Relaxed point defects in CaBe5 (P6/mmm)

Each is one defect in a periodic cell, named by the atoms that it adds and removes. Nearby atoms may have rearranged, and its site needn't be the most stable one. Unless it was free, the lattice is the bulk crystal's, which may come from another functional.

One Ca vacancy (Be60Ca11), relaxed in PBEsol:
71
Lattice="-9.402 0 0 4.701 -8.1423 0 0 0 10.9036" pbc="T T T"
Be -2.594 -6.926 0
Be 2.594 -6.926 0
Be -4.701 -5.709 0
Be 0 -5.428 0
Ca -2.35 -4.071 0
Ca 2.35 -4.071 0
Be -4.701 -2.714 0
Be 0 -2.433 0
Be -7.295 -1.217 0
Be -2.107 -1.217 0
Ca -4.701 0 0
Be -3.531 -6.116 1.835
Be -1.179 -6.109 1.79
Be 1.179 -6.109 1.79
Be 3.531 -6.116 1.835
Be -4.701 -4.076 1.79
Be 0 -4.067 1.79
Be -5.88 -2.033 1.79
Be -3.522 -2.033 1.79
Be -1.17 -2.027 1.835
Be 1.17 -2.027 1.835
Be -7.062 0 1.835
Be -2.34 0 1.835
Be -2.352 -6.786 3.636
Be 2.352 -6.786 3.636
Be -4.701 -5.43 3.636
Be 0 -5.428 3.632
Ca -2.35 -4.071 3.634
Ca 2.35 -4.071 3.634
Be -4.701 -2.714 3.632
Be 0 -2.713 3.636
Be -7.053 -1.356 3.636
Be -2.349 -1.356 3.636
Ca -4.701 0 3.634
Ca 0 0 3.621
Be -3.53 -6.115 5.452
Be -1.182 -6.111 5.452
Be 1.182 -6.111 5.452
Be 3.53 -6.115 5.452
Be -4.701 -4.079 5.452
Be 0 -4.063 5.452
Be -5.883 -2.032 5.452
Be -3.519 -2.032 5.452
Be -1.171 -2.028 5.452
Be 1.171 -2.028 5.452
Be -7.061 0 5.452
Be -2.341 0 5.452
Be -2.352 -6.786 7.268
Be 2.352 -6.786 7.268
Be -4.701 -5.43 7.268
Be 0 -5.428 7.271
Ca -2.35 -4.071 7.269
Ca 2.35 -4.071 7.269
Be -4.701 -2.714 7.271
Be 0 -2.713 7.268
Be -7.053 -1.356 7.268
Be -2.349 -1.356 7.268
Ca -4.701 0 7.269
Ca 0 0 7.282
Be -3.531 -6.116 9.068
Be -1.179 -6.109 9.113
Be 1.179 -6.109 9.113
Be 3.531 -6.116 9.068
Be -4.701 -4.076 9.113
Be 0 -4.067 9.113
Be -5.88 -2.033 9.113
Be -3.522 -2.033 9.113
Be -1.17 -2.027 9.068
Be 1.17 -2.027 9.068
Be -7.062 0 9.068
Be -2.34 0 9.068

One Be vacancy (Be59Ca12), relaxed in PBEsol:
71
Lattice="-9.402 0 0 4.701 -8.1423 0 0 0 10.9036" pbc="T T T"
Ca -9.313 0 0.054
Ca -4.79 0 0.054
Be 1.16 -6.135 1.817
Be 3.541 -6.135 1.817
Be -3.49 -5.947 1.817
Be -1.21 -5.947 1.817
Be -4.701 -4.071 1.817
Be 0 -4.071 1.817
Be -5.911 -2.195 1.817
Be 1.21 -2.195 1.817
Be -3.541 -2.008 1.817
Be -1.16 -2.008 1.817
Be -2.35 0 1.817
Be 2.35 -6.874 3.643
Be -4.643 -5.423 3.641
Be -0.058 -5.423 3.641
Ca 2.35 -4.168 3.649
Ca -2.35 -3.975 3.649
Be -4.759 -2.719 3.641
Be 0.058 -2.719 3.641
Be -2.35 -1.268 3.643
Ca -9.313 0 3.58
Ca -4.79 0 3.58
Be -2.35 -6.589 3.687
Be -7.051 -1.553 3.687
Be -5.861 -6.124 5.447
Be 1.16 -6.124 5.447
Be -3.54 -2.018 5.447
Be -1.16 -2.018 5.447
Be -7.051 0 5.413
Be -3.522 -6.092 5.475
Be -1.179 -6.092 5.475
Be -4.701 -4.071 5.454
Be 0 -4.071 5.454
Be -5.88 -2.05 5.475
Be 1.179 -2.05 5.475
Be -2.35 0 5.454
Be -2.35 -6.812 7.269
Be 2.35 -6.792 7.269
Be -4.712 -5.426 7.269
Be 0.011 -5.426 7.269
Ca -2.35 -4.069 7.269
Ca 2.35 -4.073 7.269
Be -4.69 -2.716 7.269
Be -0.011 -2.716 7.269
Be -2.35 -1.351 7.269
Be -7.051 -1.33 7.269
Ca -9.401 0 7.269
Ca -4.702 0 7.269
Be -5.861 -6.124 9.091
Be -3.522 -6.092 9.063
Be -1.179 -6.092 9.063
Be 1.16 -6.124 9.091
Be -4.701 -4.071 9.085
Be 0 -4.071 9.085
Be -5.88 -2.05 9.063
Be -3.54 -2.018 9.091
Be -1.16 -2.018 9.091
Be 1.179 -2.05 9.063
Be -7.051 0 9.125
Be -2.35 0 9.084
Be 2.35 -6.874 10.895
Be -2.35 -6.589 10.851
Be -4.643 -5.423 10.897
Be -0.058 -5.423 10.897
Ca 2.35 -4.168 10.889
Ca -2.35 -3.975 10.889
Be -4.759 -2.719 10.897
Be 0.058 -2.719 10.897
Be -7.051 -1.553 10.851
Be -2.35 -1.268 10.895
